Relaxed surfaces of ScCoB2 (Pnma)

Miller indices refer to the conventional cell with roughly a = 5.5 Å, b = 5.1 Å, c = 5.8 Å. A slab's termination, or an adsorbate's site, needn't be the most stable one. Unless it was free, the lattice is the bulk crystal's, which may come from another functional.

A (101) slab (24 B, 12 Co and 12 Sc atoms), relaxed in r2SCAN:
48
Lattice="5.0453 0 0 0 7.9757 0 0 0 25.677" pbc="T T F"
Sc 1.261 3.493 7.526
Sc 3.784 7.434 7.528
Co 3.784 2.039 7.669
B 0.44 5.7 8.212
B 2.082 5.7 8.212
B 0.399 1.309 8.37
B 2.124 1.309 8.37
Co 3.784 4.667 8.703
Co 1.261 7.459 8.887
B 2.918 2.807 9.252
B 4.65 2.807 9.252
B 2.951 6.418 9.565
B 4.617 6.418 9.565
Sc 3.784 0.656 10.216
Co 1.261 2.018 10.186
Sc 1.261 4.632 10.265
Co 3.784 5.905 11.432
Sc 3.784 3.3 11.49
Sc 1.261 7.307 11.493
B 0.421 1.537 12.116
B 2.102 1.537 12.116
B 0.42 5.188 12.455
B 2.103 5.188 12.455
Co 3.784 0.495 12.785
Co 1.261 3.29 12.892
B 2.943 6.573 13.222
B 4.625 6.573 13.222
B 2.944 2.249 13.561
B 4.624 2.249 13.561
Sc 1.261 0.485 14.187
Sc 3.784 4.454 14.184
Co 1.261 5.857 14.245
Sc 3.784 7.129 15.412
Co 3.784 1.768 15.491
Sc 1.261 3.129 15.461
B 0.428 5.343 16.112
B 2.095 5.343 16.112
B 0.396 0.978 16.425
B 2.127 0.978 16.425
Co 3.784 4.302 16.79
Co 1.261 7.095 16.974
B 2.922 2.477 17.307
B 4.646 2.477 17.307
B 2.963 6.061 17.465
B 4.605 6.061 17.465
Co 1.261 1.746 18.008
Sc 1.261 4.327 18.149
Sc 3.784 0.293 18.152

A (201) slab (40 B, 20 Co and 20 Sc atoms), relaxed in r2SCAN:
80
Lattice="5.0453 0 0 0 12.8012 0 0 0 26.5335" pbc="T T F"
Sc 3.784 0.601 7.493
B 0.444 11.518 7.668
B 2.079 11.518 7.668
Sc 3.784 6.195 7.847
B 2.948 8.465 7.771
B 4.62 8.465 7.771
Co 3.784 10.37 7.982
Co 3.784 3.044 8.42
Co 1.261 7.44 8.454
Sc 1.261 4.347 8.658
Co 1.261 0.203 8.801
B 0.388 2.061 8.866
B 2.135 2.061 8.866
Sc 1.261 9.79 9.034
B 2.942 11.817 9.144
B 4.626 11.817 9.144
B 0.415 6.264 9.943
B 2.107 6.264 9.943
Sc 3.784 8.166 10.016
B 2.916 3.177 10.17
B 4.652 3.177 10.17
Co 3.784 5.085 10.251
Sc 3.784 0.864 10.427
Co 3.784 10.708 10.725
Co 1.261 2.147 10.816
Sc 1.261 11.954 11.197
Co 1.261 7.705 11.253
B 0.423 9.643 11.426
B 2.1 9.643 11.426
Sc 1.261 4.662 11.625
B 2.94 6.495 11.561
B 4.628 6.495 11.561
Sc 3.784 2.951 12.439
B 0.423 1.066 12.476
B 2.1 1.066 12.476
B 2.939 10.714 12.616
B 4.629 10.714 12.616
Co 3.784 12.646 12.798
Sc 3.784 8.412 12.855
Co 3.784 5.435 13.189
Co 1.261 9.725 13.344
Co 1.261 2.514 13.735
Sc 1.261 6.748 13.678
B 0.416 4.446 13.918
B 2.107 4.446 13.918
B 2.946 1.292 14.058
B 4.622 1.292 14.058
Sc 1.261 12.208 14.094
Sc 3.784 10.498 14.908
B 0.417 8.665 14.973
B 2.105 8.665 14.973
B 2.945 5.516 15.108
B 4.623 5.516 15.108
Sc 3.784 3.206 15.336
Co 3.784 7.455 15.281
Co 3.784 0.212 15.717
Co 1.261 4.452 15.809
Sc 1.261 1.494 16.107
Co 1.261 10.075 16.282
B 0.393 11.983 16.364
B 2.129 11.983 16.364
Sc 1.261 6.994 16.518
B 2.938 8.896 16.591
B 4.63 8.896 16.591
B 0.42 3.343 17.389
B 2.103 3.343 17.389
Sc 3.784 5.37 17.499
B 2.91 0.297 17.668
B 4.658 0.297 17.668
Co 3.784 2.156 17.733
Sc 3.784 10.813 17.876
Co 3.784 7.72 18.079
Co 1.261 12.115 18.114
Co 1.261 4.79 18.551
Sc 1.261 8.964 18.686
B 0.426 6.694 18.763
B 2.097 6.694 18.763
B 2.967 3.642 18.866
B 4.601 3.642 18.866
Sc 1.261 1.758 19.04

A (210) slab (40 B, 20 Co and 20 Sc atoms), relaxed in r2SCAN:
80
Lattice="5.781 0 0 0 11.4896 0 0 0 26.4266" pbc="T T F"
Sc 4.827 1.465 7.716
Sc 3.844 7.21 7.716
Co 4.718 4.65 7.771
Co 3.953 10.394 7.771
B 3.272 3.291 8.03
B 5.4 9.036 8.03
B 2.649 0.299 8.092
B 0.242 6.044 8.092
B 2.577 1.887 8.595
B 0.314 7.632 8.595
B 3.112 4.829 8.786
B 5.56 10.573 8.786
Sc 0.954 3.792 8.926
Sc 1.936 9.536 8.926
Co 1.005 0.673 9.317
Co 1.885 6.418 9.317
Co 3.892 3.249 9.972
Co 4.779 8.993 9.972
Sc 3.834 0.222 10.208
Sc 4.838 5.966 10.208
B 5.558 2.043 10.304
B 3.114 7.788 10.304
B 2.635 4.831 10.486
B 0.256 10.576 10.486
B 5.563 3.522 11.134
B 3.109 9.267 11.134
B 0.242 0.59 11.263
B 2.648 6.335 11.263
Sc 1.951 2.421 11.396
Sc 0.94 8.166 11.396
Co 0.994 5.114 11.751
Co 1.896 10.859 11.751
Co 4.778 1.948 12.26
Co 3.894 7.693 12.26
Sc 3.832 4.637 12.604
Sc 4.839 10.382 12.604
B 3.121 0.736 12.745
B 5.55 6.481 12.745
B 0.233 3.527 12.877
B 2.657 9.272 12.877
B 3.124 2.218 13.549
B 5.548 7.963 13.549
B 0.231 5.009 13.682
B 2.66 10.754 13.682
Sc 0.942 1.107 13.822
Sc 1.949 6.852 13.822
Co 1.887 3.796 14.166
Co 1.003 9.541 14.166
Co 3.885 0.631 14.676
Co 4.787 6.376 14.676
Sc 4.841 3.324 15.031
Sc 3.83 9.069 15.031
B 3.133 5.155 15.163
B 5.539 10.9 15.163
B 2.672 2.223 15.293
B 0.218 7.968 15.293
B 5.525 0.914 15.941
B 3.146 6.659 15.941
B 2.667 3.701 16.123
B 0.223 9.446 16.123
Sc 0.943 5.523 16.219
Sc 1.947 11.268 16.219
Co 1.002 2.496 16.455
Co 1.889 8.241 16.455
Co 3.896 5.072 17.11
Co 4.776 10.816 17.11
Sc 3.845 1.953 17.501
Sc 4.827 7.698 17.501
B 0.221 0.916 17.641
B 2.669 6.661 17.641
B 5.467 3.858 17.832
B 3.204 9.603 17.832
B 5.539 5.446 18.335
B 3.132 11.191 18.335
B 0.381 2.453 18.397
B 2.509 8.198 18.397
Co 1.828 1.095 18.655
Sc 1.937 4.28 18.711
Co 1.063 6.84 18.655
Sc 0.954 10.025 18.711

A (111) slab (32 B, 16 Co and 16 Sc atoms), relaxed in r2SCAN:
64
Lattice="7.4597 0 0 3.4124 6.8725 0 0 0 26.8357" pbc="T T F"
Sc 3.784 6.181 7.514
B 8.916 6.718 7.747
Co 6.626 1.45 7.787
B 3.417 3.893 8.06
Co 8.974 4.746 8.204
B 8.016 2.903 8.415
Sc 5.973 4.278 8.441
B 7.548 6.166 8.539
B 5.976 6.725 8.71
Sc 4.189 1.695 8.793
B 2.224 2.997 8.773
Co 1.315 1.298 9.514
B 6.88 2.239 9.53
B 4.825 6.068 9.739
Co 3.533 4.517 9.99
Sc 9.645 6.757 10.038
Sc 8.013 4.176 10.583
Co 6.675 6.42 10.636
B 5.4 4.79 10.851
Co 5.557 2.703 11.037
B 7.438 1.756 11.116
B 4.59 0.921 11.543
Sc 2.586 2.282 11.566
B 2.574 4.741 11.812
B 4.257 4.124 11.901
Sc 4.258 6.586 12.129
B 6.277 1.093 12.155
B 3.454 0.252 12.598
Co 8.716 6.171 12.667
B 8.892 4.078 12.858
Co 7.582 2.458 13.09
Sc 6.283 4.73 13.138
Sc 4.589 2.143 13.698
Co 3.29 4.414 13.746
B 1.981 2.795 13.978
Co 2.156 0.701 14.169
B 7.418 6.621 14.237
Sc 6.614 0.287 14.707
B 4.595 5.78 14.681
B 6.615 2.748 14.935
B 8.298 2.132 15.024
Sc 8.286 4.591 15.27
B 6.282 5.951 15.293
B 3.434 5.116 15.719
Co 5.315 4.17 15.798
B 5.472 2.083 15.985
Co 4.197 0.452 16.2
Sc 2.859 2.697 16.252
Sc 1.227 0.116 16.797
Co 7.339 2.355 16.846
B 6.047 0.805 17.096
B 3.992 4.633 17.306
Co 9.557 5.574 17.322
Sc 6.683 5.177 18.043
B 4.897 0.147 18.125
B 8.649 3.875 18.063
B 3.324 0.706 18.296
Sc 4.899 2.594 18.395
B 2.856 3.969 18.42
Co 1.898 2.127 18.631
B 7.455 2.979 18.775
Co 4.246 5.423 19.049
B 1.956 0.154 19.089
Sc 7.088 0.692 19.322
